Relaxed structures: I4/mcm Mo5Si3(100) on P-3m1 MgI2(0001)

3 cells of Mo5Si3(100) on 10 of MgI2(0001), with [01-1] along [5-4-10]; the film is strained by +5.0% and +0.7% in the plane and −1.6% along its normal. The learned potential PET-MAD placed the film on the substrate, for up to three pairs of terminations. DFT then relaxed up to 6 Å on each side of the interface, with the rest of the substrate held and the rest of the film rigid, and the same atoms of each slab alone.

The interface (60 I, 30 Mg, 90 Mo and 54 Si atoms), relaxed in r2SCAN+rVV10:
234
Lattice="-2.0777 10.7959 0 -12.466 -7.1972 0 0 0 46.08" pbc="T T F"
I -12.469 -2.403 6.722
I -8.314 -2.403 6.722
I -10.391 1.196 6.722
I -6.236 1.196 6.722
I -2.081 1.196 6.722
I -12.469 4.794 6.722
I -8.313 4.794 6.722
I -4.158 4.794 6.722
I -6.236 8.393 6.722
I -2.081 8.393 6.722
Mg -10.393 -3.604 8.376
Mg -12.471 -0.006 8.376
Mg -8.316 -0.006 8.376
Mg -4.16 -0.006 8.376
Mg -10.393 3.593 8.376
Mg -6.238 3.593 8.376
Mg -2.083 3.593 8.376
Mg -8.316 7.192 8.376
Mg -4.16 7.192 8.376
Mg -2.083 10.79 8.376
I -12.471 -4.803 10.037
I -10.393 -1.204 10.037
I -6.238 -1.204 10.037
I -12.471 2.395 10.037
I -8.316 2.395 10.037
I -4.16 2.395 10.037
I -10.393 5.993 10.037
I -6.238 5.993 10.037
I -2.083 5.993 10.037
I -4.16 9.592 10.037
I -10.388 -5.998 13.557
I -12.466 -2.399 13.557
I -8.311 -2.399 13.557
I -4.155 -2.399 13.557
I -10.388 1.2 13.557
I -6.233 1.199 13.557
I -2.078 1.2 13.557
I -8.311 4.798 13.557
I -4.155 4.798 13.557
I -2.078 8.397 13.557
Mg -10.388 -3.599 15.222
Mg -6.233 -3.599 15.222
Mg -12.466 0 15.222
Mg -8.311 0 15.222
Mg -4.155 0 15.222
Mg 0 0 15.222
Mg -10.388 3.599 15.222
Mg -6.233 3.599 15.222
Mg -2.078 3.599 15.222
Mg -4.155 7.197 15.222
I -12.466 -4.798 16.888
I -8.311 -4.798 16.888
I -10.388 -1.199 16.888
I -6.233 -1.199 16.888
I -2.078 -1.2 16.888
I -12.466 2.399 16.888
I -8.311 2.399 16.888
I -4.155 2.399 16.888
I -6.233 5.998 16.888
I -2.078 5.998 16.888
I -8.361 -2.5 20.326
I -4.163 -2.382 20.318
I -10.352 1.17 20.312
I -8.365 4.755 20.337
I -2.084 8.365 20.318
I -10.487 -6.016 20.406
I -12.53 -2.527 20.406
I -2.116 1.22 20.532
I -6.22 1.254 20.48
I -4.189 4.706 20.469
Mg -6.272 -3.607 21.937
Mg -12.489 -0.073 21.944
Mg -8.333 -0.056 21.969
Mg -10.392 3.55 21.982
Mg -4.188 7.181 21.989
Mg -10.438 -3.672 22.083
Mg -4.168 -0.048 22.126
Mg -6.296 3.649 22.129
Mg -2.087 10.701 22.098
Mg -2.107 3.568 22.241
I -10.389 -1.256 23.57
I -6.322 -1.216 23.606
I -12.377 2.318 23.609
I -6.366 6.07 23.633
I -10.47 5.824 23.738
I -2.101 6.021 23.664
I -4.147 9.519 23.685
I -8.275 2.473 23.835
I -12.522 -4.906 23.967
I -4.14 2.379 24.057
Si -12.291 -2.037 26.545
Si -4.268 -0.812 26.543
Si -14.07 1.606 26.542
Si -4.55 6.263 26.532
Si -7.41 -3.191 26.559
Si -9.141 0.332 26.559
Mo -3.525 1.641 27.045
Mo -8.331 2.729 27.034
Mo -0.585 2.712 27.041
Mo -10.303 5.225 27.05
Mo -5.428 3.89 27.118
Mo -13.173 3.96 27.134
Mo -9.706 -1.931 27.53
Mo -6.885 -0.937 27.538
Mo -11.698 0.235 27.542
Mo -2.039 6.502 27.534
Mo -6.964 7.717 27.535
Mo -4.122 8.586 27.534
Si -1.298 0.277 27.82
Si -10.92 2.711 27.825
Si -2.805 4.048 27.838
Si -7.68 5.213 27.822
Si -10.461 -4.363 27.868
Si -6.115 1.472 27.878
Mo -7.689 -3.92 28.924
Mo -12.543 -2.725 28.914
Mo -4.023 -0.158 28.913
Mo -8.871 1.042 28.923
Mo -13.731 2.234 28.918
Mo -4.924 5.678 28.907
Mo -12.097 -5.65 29.524
Mo -2.048 2.155 29.512
Mo -4.467 2.763 29.533
Mo -6.894 3.363 29.532
Mo -9.316 3.963 29.509
Mo -11.743 4.553 29.533
Si -5.857 -2.03 29.585
Si -8.287 -1.442 29.575
Si -10.71 -0.845 29.583
Si -13.125 -0.237 29.582
Si -3.092 7.55 29.583
Si -5.518 8.152 29.577
Mo -10.123 -3.321 30.288
Mo -1.594 -0.768 30.279
Mo -6.445 0.435 30.292
Mo -11.288 1.639 30.281
Mo -2.505 5.082 30.284
Mo -7.351 6.279 30.278
Si -12.868 -3.767 31.156
Si -3.694 0.88 31.157
Si -8.555 2.089 31.159
Si -13.395 3.278 31.165
Si -5.245 4.638 31.161
Si -10.086 5.828 31.162
Mo -7.29 -2.495 31.687
Mo -4.429 -1.587 31.687
Mo -12.138 -1.295 31.687
Mo -9.277 -0.388 31.687
Mo -4.52 7.102 31.687
Mo -1.658 8.009 31.687
Mo -10.658 -5.184 32.158
Mo -1.059 1.103 32.158
Mo -5.907 2.303 32.158
Mo -3.04 3.213 32.158
Mo -10.755 3.502 32.158
Mo -7.888 4.412 32.158
Si -9.957 -2.734 32.702
Si -6.611 -0.148 32.701
Si -11.459 1.051 32.701
Si -2.339 5.663 32.702
Si -7.187 6.862 32.702
Si -3.84 9.448 32.701
Mo -7.84 -4.384 33.581
Mo -12.688 -3.185 33.581
Mo -3.88 0.299 33.581
Mo -8.728 1.499 33.581
Mo -13.576 2.698 33.581
Mo -5.07 5.212 33.581
Si -12.093 -5.641 34.284
Mo -5.861 -2.042 34.295
Mo -8.283 -1.441 34.289
Mo -10.709 -0.842 34.295
Mo -13.131 -0.242 34.289
Si -2.053 2.156 34.3
Si -4.475 2.756 34.284
Si -6.9 3.356 34.3
Si -9.323 3.955 34.284
Si -11.748 4.555 34.3
Mo -3.091 7.555 34.295
Mo -5.513 8.155 34.289
Mo -10.258 -3.776 34.97
Mo -1.459 -0.307 34.97
Mo -6.306 0.892 34.97
Mo -11.154 2.092 34.97
Mo -2.639 4.621 34.97
Mo -7.487 5.82 34.97
Si -7.518 -3.344 35.905
Si -12.366 -2.144 35.905
Si -4.199 -0.74 35.906
Si -9.047 0.46 35.906
Si -13.895 1.66 35.906
Si -4.748 6.253 35.905
Mo -3.486 1.69 36.394
Mo -0.615 2.627 36.395
Mo -8.334 2.89 36.394
Mo -5.463 3.827 36.395
Mo -13.182 4.089 36.394
Mo -10.311 5.026 36.395
Mo -9.696 -1.833 36.961
Mo -6.864 -1.053 36.964
Mo -11.712 0.146 36.964
Mo -2.078 6.564 36.961
Mo -6.926 7.763 36.961
Mo -4.094 8.543 36.964
Si -10.458 -4.345 37.332
Si -1.27 0.267 37.333
Si -6.118 1.466 37.333
Si -10.966 2.666 37.333
Si -2.84 4.052 37.332
Si -7.687 5.251 37.332
Mo -7.676 -3.877 38.354
Mo -12.524 -2.678 38.354
Mo -4.039 -0.207 38.354
Mo -8.887 0.993 38.354
Mo -13.735 2.192 38.354
Mo -4.906 5.719 38.354
Mo -12.095 -5.638 38.869
Mo -2.048 2.161 38.864
Mo -4.477 2.759 38.869
Mo -6.896 3.36 38.864
Mo -9.325 3.959 38.869
Mo -11.744 4.56 38.864
Si -5.859 -2.045 39.199
Si -8.28 -1.439 39.176
Si -10.707 -0.846 39.199
Si -13.128 -0.24 39.176
Si -3.088 7.551 39.199
Si -5.51 8.157 39.176
Mo -10.063 -3.366 39.45
Mo -1.629 -0.722 39.45
Mo -6.477 0.477 39.45
Mo -11.325 1.677 39.45
Mo -2.445 5.031 39.45
Mo -7.293 6.23 39.45

The strained slab of I4/mcm Mo5Si3(100) alone (90 Mo and 54 Si atoms), relaxed in r2SCAN+rVV10:
144
Lattice="-2.0777 10.7959 0 -12.466 -7.1972 0 0 0 26.88" pbc="T T F"
Si -7.468 -3.261 6.943
Si -12.335 -2.051 6.942
Si -4.273 -0.865 6.942
Si -9.127 0.324 6.937
Si -13.95 1.526 6.943
Si -4.691 6.347 6.938
Mo -3.489 1.5 7.63
Mo -8.358 2.697 7.633
Mo -0.605 2.767 7.621
Mo -13.218 3.906 7.62
Mo -5.465 3.975 7.634
Mo -10.334 5.171 7.631
Mo -9.705 -1.921 8.018
Mo -6.897 -1.009 8.016
Mo -11.733 0.189 8.016
Mo -2.085 6.483 8.017
Mo -6.923 7.68 8.017
Mo -4.113 8.592 8.018
Si -10.487 -4.395 8.373
Si -1.257 0.271 8.374
Si -6.099 1.466 8.36
Si -10.966 2.671 8.365
Si -2.857 4.001 8.365
Si -7.723 5.206 8.359
Mo -7.696 -3.934 9.377
Mo -12.55 -2.734 9.376
Mo -4.047 -0.19 9.377
Mo -8.894 1.014 9.369
Mo -13.735 2.21 9.376
Mo -4.925 5.659 9.37
Mo -6.91 3.336 10.043
Mo -12.104 -5.66 10.064
Si -5.871 -2.062 10.075
Si -8.294 -1.461 10.075
Si -10.718 -0.862 10.078
Si -13.143 -0.262 10.075
Mo -2.063 2.134 10.053
Mo -4.487 2.736 10.058
Mo -9.334 3.937 10.058
Mo -11.757 4.538 10.053
Si -3.101 7.535 10.078
Si -5.525 8.134 10.074
Mo -10.127 -3.329 10.774
Mo -1.615 -0.795 10.774
Mo -6.461 0.413 10.766
Mo -11.312 1.611 10.771
Mo -2.508 5.062 10.771
Mo -7.359 6.26 10.767
Si -12.872 -3.769 11.66
Si -3.719 0.846 11.659
Si -8.563 2.045 11.657
Si -13.415 3.245 11.66
Si -5.257 4.628 11.657
Si -10.1 5.827 11.659
Mo -7.302 -2.515 12.185
Mo -4.44 -1.608 12.185
Mo -12.15 -1.316 12.185
Mo -9.288 -0.408 12.185
Mo -4.532 7.081 12.185
Mo -1.67 7.989 12.185
Mo -10.67 -5.205 12.656
Mo -1.071 1.082 12.656
Mo -5.919 2.282 12.656
Mo -3.052 3.192 12.656
Mo -10.767 3.481 12.656
Mo -7.899 4.392 12.656
Si -9.968 -2.755 13.2
Si -6.622 -0.169 13.199
Si -11.47 1.031 13.199
Si -2.35 5.642 13.2
Si -7.198 6.842 13.2
Si -3.852 9.427 13.199
Mo -7.851 -4.405 14.079
Mo -12.699 -3.205 14.079
Mo -3.892 0.279 14.079
Mo -8.74 1.478 14.079
Mo -13.588 2.678 14.079
Mo -5.081 5.191 14.079
Si -12.105 -5.661 14.782
Mo -5.873 -2.062 14.793
Mo -8.295 -1.462 14.787
Mo -10.72 -0.863 14.793
Mo -13.143 -0.262 14.787
Si -2.064 2.136 14.798
Si -4.487 2.735 14.782
Si -6.912 3.335 14.798
Si -9.334 3.935 14.782
Si -11.76 4.535 14.798
Mo -3.102 7.534 14.793
Mo -5.524 8.135 14.787
Mo -10.269 -3.796 15.467
Mo -1.47 -0.328 15.468
Mo -6.318 0.872 15.468
Mo -11.166 2.071 15.468
Mo -2.651 4.6 15.467
Mo -7.499 5.8 15.467
Si -7.53 -3.364 16.403
Si -12.378 -2.165 16.403
Si -4.211 -0.76 16.404
Si -9.058 0.439 16.404
Si -13.906 1.639 16.404
Si -4.76 6.232 16.403
Mo -3.498 1.67 16.891
Mo -0.627 2.607 16.893
Mo -8.346 2.869 16.891
Mo -5.475 3.806 16.893
Mo -13.194 4.069 16.891
Mo -10.323 5.006 16.893
Mo -9.708 -1.853 17.459
Mo -6.876 -1.074 17.462
Mo -11.723 0.126 17.462
Mo -2.09 6.543 17.459
Mo -6.937 7.743 17.459
Mo -4.105 8.522 17.462
Si -10.469 -4.366 17.83
Si -1.282 0.246 17.831
Si -6.13 1.446 17.831
Si -10.977 2.645 17.831
Si -2.851 4.031 17.83
Si -7.699 5.231 17.83
Mo -7.688 -3.898 18.852
Mo -12.536 -2.698 18.852
Mo -4.05 -0.228 18.852
Mo -8.898 0.972 18.852
Mo -13.746 2.172 18.852
Mo -4.918 5.698 18.852
Mo -12.106 -5.658 19.367
Mo -2.06 2.14 19.362
Mo -4.488 2.739 19.367
Mo -6.907 3.34 19.362
Mo -9.336 3.938 19.367
Mo -11.755 4.539 19.362
Si -5.87 -2.066 19.697
Si -8.291 -1.46 19.674
Si -10.718 -0.866 19.697
Si -13.139 -0.26 19.674
Si -3.1 7.531 19.697
Si -5.521 8.137 19.674
Mo -10.075 -3.387 19.948
Mo -1.641 -0.743 19.948
Mo -6.488 0.457 19.948
Mo -11.336 1.656 19.948
Mo -2.457 5.01 19.948
Mo -7.304 6.21 19.948
